Relaxed structures: R-3m KNdTe2(0001) on I41/a SrWO4(112)

6 cells of KNdTe2(0001) on 2 of SrWO4(112), with [1-100] along [1-10]; the film is strained by +2.2% and −4.0% in the plane and +0.9% along its normal. The learned potential PET-MAD placed the film on the substrate, for up to three pairs of terminations. DFT then relaxed up to 6 Å on each side of the interface, with the rest of the substrate held and the rest of the film rigid, and the same atoms of each slab alone.

The interface (18 K, 18 Nd, 96 O, 24 Sr, 36 Te and 24 W atoms), relaxed in r2SCAN+rVV10:
216
Lattice="0 7.6455 0 -14.0962 0 0 0 0 60.48" pbc="T T F"
O -13.685 5.952 7.52
O -6.636 5.952 7.52
O -9.827 6.237 8.395
O -2.779 6.237 8.395
O -12.01 0.454 8.607
O -4.962 0.454 8.607
O -9.379 1.527 8.832
O -2.331 1.527 8.832
W -10.389 0.066 9.192
W -3.341 0.066 9.192
W -13.889 5.671 9.2
W -6.841 5.671 9.2
Sr -13.97 1.768 9.315
Sr -6.922 1.768 9.315
Sr -10.262 3.918 9.273
Sr -3.214 3.918 9.273
O -7.821 4.153 9.344
O -0.773 4.153 9.344
O -12.28 5.256 9.894
O -5.231 5.256 9.894
O -7.52 7.141 10.021
O -0.472 7.141 10.021
O -11.795 2.357 10.671
O -4.747 2.357 10.671
O -10.414 7.384 10.968
O -3.366 7.384 10.968
O -7.686 2.35 11.611
O -0.637 2.35 11.611
O -9.884 4.211 11.738
O -2.836 4.211 11.738
O -7.267 5.242 12.186
O -0.219 5.242 12.186
W -11.81 1.934 12.407
W -4.762 1.934 12.407
W -8.292 3.809 12.439
W -1.244 3.809 12.439
Sr -11.818 5.761 12.396
Sr -4.769 5.761 12.396
Sr -8.308 7.618 12.419
Sr -1.26 7.618 12.419
O -12.832 0.487 12.629
O -5.783 0.487 12.629
O -10.199 1.601 13.104
O -3.151 1.601 13.104
O -12.458 3.361 13.262
O -5.41 3.361 13.262
O -9.7 6.084 13.89
O -2.652 6.084 13.89
O -8.338 3.473 14.186
O -1.29 3.473 14.186
O -12.628 6.196 14.813
O -5.58 6.196 14.813
O -7.837 0.35 14.962
O -0.788 0.35 14.962
O -12.248 1.449 15.402
O -5.2 1.449 15.402
W -13.268 0 15.643
W -6.22 0 15.643
Sr -9.744 1.911 15.643
Sr -2.696 1.911 15.643
Sr -13.268 3.823 15.643
Sr -6.22 3.823 15.643
W -9.744 5.734 15.643
W -2.696 5.734 15.643
O -10.765 4.285 15.885
O -3.716 4.285 15.885
O -8.128 5.384 16.325
O -1.08 5.384 16.325
O -10.385 7.183 16.474
O -3.337 7.183 16.474
O -7.626 2.261 17.101
O -0.578 2.261 17.101
O -13.313 7.295 17.397
O -6.265 7.295 17.397
O -10.554 2.373 18.025
O -3.506 2.373 18.025
O -12.811 4.173 18.174
O -5.763 4.173 18.174
O -10.175 5.272 18.613
O -3.126 5.272 18.613
Sr -11.195 0 18.855
Sr -4.147 0 18.855
W -7.671 1.911 18.855
W -0.623 1.911 18.855
W -11.195 3.823 18.855
W -4.147 3.823 18.855
Sr -7.671 5.734 18.855
Sr -0.623 5.734 18.855
O -8.691 0.462 19.097
O -1.643 0.462 19.097
O -13.102 1.561 19.537
O -6.054 1.561 19.537
O -8.311 3.361 19.685
O -1.263 3.361 19.685
O -12.601 6.084 20.313
O -5.553 6.084 20.313
O -11.239 3.473 20.609
O -4.191 3.473 20.609
O -8.463 6.211 21.26
O -1.448 6.21 21.262
O -10.735 0.323 21.396
O -3.711 0.32 21.419
O -8.107 1.438 21.867
O -1.085 1.442 21.866
Sr -12.639 1.94 22.047
Sr -5.592 1.937 22.083
Sr -9.123 3.823 22.083
Sr -2.097 3.816 22.062
W -12.649 5.767 22.071
W -5.602 5.758 22.071
W -9.128 7.636 22.104
W -2.096 7.637 22.114
O -13.672 4.319 22.333
O -6.619 4.318 22.35
O -11.036 5.397 22.755
O -4.01 5.37 22.79
O -13.28 7.247 22.853
O -6.217 7.207 22.924
O -10.51 2.212 23.501
O -3.47 2.213 23.559
O -9.153 7.242 23.854
O -2.121 7.255 23.867
O -13.416 2.401 24.43
O -6.393 2.386 24.474
O -1.617 4.343 24.506
O -8.666 4.3 24.622
O -13.047 5.426 24.92
W -14.069 3.947 25.119
Sr -14.023 0.138 25.192
O -6.054 5.356 25.197
Sr -6.97 0.106 25.252
W -10.549 1.844 25.262
W -3.47 1.838 25.319
W -7.06 3.853 25.295
Sr -3.613 5.634 25.289
Sr -10.654 5.673 25.265
O -11.581 0.404 25.603
O -4.491 0.389 25.66
O -8.95 1.461 25.91
O -1.844 1.515 25.936
O -11.1 3.293 26.122
O -4.085 3.268 26.171
O -0.144 3.806 26.819
O -7.272 3.509 26.975
K -9.778 2.762 28.708
K -5.306 2.838 28.771
K -0.666 2.6 28.94
Te -9.953 0.032 30.686
Te -5.269 0.044 30.685
Te -12.283 3.916 30.747
Te -7.607 3.963 30.841
Te -2.941 3.958 30.8
Te -0.567 7.611 30.754
Nd -12.298 1.274 32.496
Nd -7.613 1.28 32.508
Nd -2.928 1.273 32.513
Nd -9.973 5.137 32.563
Nd -0.548 5.105 32.577
Nd -5.268 5.154 32.584
Te -9.962 2.518 34.331
Te -5.263 2.518 34.331
Te -0.565 2.518 34.331
Te -12.312 6.34 34.331
Te -7.613 6.34 34.331
Te -2.914 6.34 34.331
K -12.312 3.82 36.63
K -7.613 3.82 36.63
K -2.914 3.82 36.63
K -9.962 7.643 36.63
K -5.263 7.643 36.63
K -0.565 7.643 36.63
Te -12.312 1.3 38.929
Te -7.613 1.3 38.929
Te -2.914 1.3 38.929
Te -9.962 5.123 38.929
Te -5.263 5.123 38.929
Te -0.565 5.123 38.929
Nd -9.962 2.546 40.726
Nd -5.263 2.546 40.726
Nd -0.564 2.546 40.726
Nd -12.311 6.368 40.726
Nd -7.612 6.368 40.726
Nd -2.914 6.368 40.726
Te -12.312 3.792 42.523
Te -7.613 3.792 42.523
Te -2.914 3.792 42.523
Te -9.962 7.615 42.523
Te -5.263 7.615 42.523
Te -0.565 7.615 42.523
K -12.312 1.271 44.822
K -7.613 1.271 44.822
K -2.914 1.271 44.822
K -9.962 5.094 44.822
K -5.263 5.094 44.822
K -0.565 5.094 44.822
Te -9.962 2.574 47.121
Te -5.263 2.574 47.121
Te -0.565 2.574 47.121
Te -12.312 6.397 47.121
Te -7.613 6.397 47.121
Te -2.914 6.397 47.121
Nd -9.962 7.605 48.943
Nd -5.263 7.605 48.943
Nd -0.565 7.605 48.943
Nd -12.312 3.813 48.963
Nd -7.613 3.813 48.963
Nd -2.915 3.813 48.963
Te -12.311 1.173 50.803
Te -7.613 1.173 50.803
Te -2.914 1.173 50.803
Te -9.96 5.068 50.79
Te -5.261 5.068 50.79
Te -0.562 5.068 50.79
K -9.962 2.431 52.75
K -5.263 2.431 52.75
K -0.565 2.431 52.75

The strained slab of R-3m KNdTe2(0001) alone (18 K, 18 Nd and 36 Te atoms), relaxed in r2SCAN+rVV10:
72
Lattice="0 7.6455 0 -14.0962 0 0 0 0 38.4" pbc="T T F"
K -9.973 2.689 7.309
K -5.275 2.689 7.309
K -0.576 2.689 7.309
Te -9.974 0.027 9.219
Te -5.275 0.027 9.219
Te -0.576 0.027 9.219
Te -12.323 3.944 9.231
Te -7.624 3.944 9.231
Te -2.926 3.944 9.231
Nd -12.323 1.282 10.991
Nd -7.624 1.282 10.991
Nd -2.925 1.282 10.991
Nd -9.974 5.141 11.047
Nd -5.275 5.141 11.047
Nd -0.576 5.141 11.047
Te -9.974 2.525 12.804
Te -5.275 2.525 12.804
Te -0.577 2.525 12.804
Te -12.323 6.348 12.804
Te -7.625 6.348 12.804
Te -2.926 6.348 12.804
K -9.974 0.005 15.103
K -5.275 0.005 15.103
K -0.577 0.005 15.103
K -12.323 3.828 15.103
K -7.625 3.828 15.103
K -2.926 3.828 15.103
Te -12.323 1.308 17.402
Te -7.625 1.308 17.402
Te -2.926 1.308 17.402
Te -9.974 5.13 17.402
Te -5.275 5.13 17.402
Te -0.577 5.13 17.402
Nd -9.974 2.553 19.199
Nd -5.275 2.553 19.199
Nd -0.576 2.553 19.199
Nd -12.323 6.376 19.199
Nd -7.624 6.376 19.199
Nd -2.926 6.376 19.199
Te -12.323 3.8 20.996
Te -7.625 3.8 20.996
Te -2.926 3.8 20.996
Te -9.974 7.622 20.996
Te -5.275 7.622 20.996
Te -0.577 7.622 20.996
K -12.323 1.279 23.295
K -7.625 1.279 23.295
K -2.926 1.279 23.295
K -9.974 5.102 23.295
K -5.275 5.102 23.295
K -0.577 5.102 23.295
Te -9.974 2.582 25.594
Te -5.275 2.582 25.594
Te -0.577 2.582 25.594
Te -12.323 6.405 25.594
Te -7.625 6.405 25.594
Te -2.926 6.405 25.594
Nd -12.324 3.821 27.436
Nd -7.625 3.821 27.436
Nd -2.926 3.821 27.436
Nd -9.974 7.613 27.417
Nd -5.275 7.613 27.417
Nd -0.577 7.613 27.417
Te -12.323 1.181 29.276
Te -7.625 1.181 29.276
Te -2.926 1.181 29.276
Te -9.972 5.076 29.263
Te -5.273 5.076 29.263
Te -0.574 5.076 29.263
K -9.974 2.439 31.223
K -5.275 2.439 31.223
K -0.577 2.439 31.223
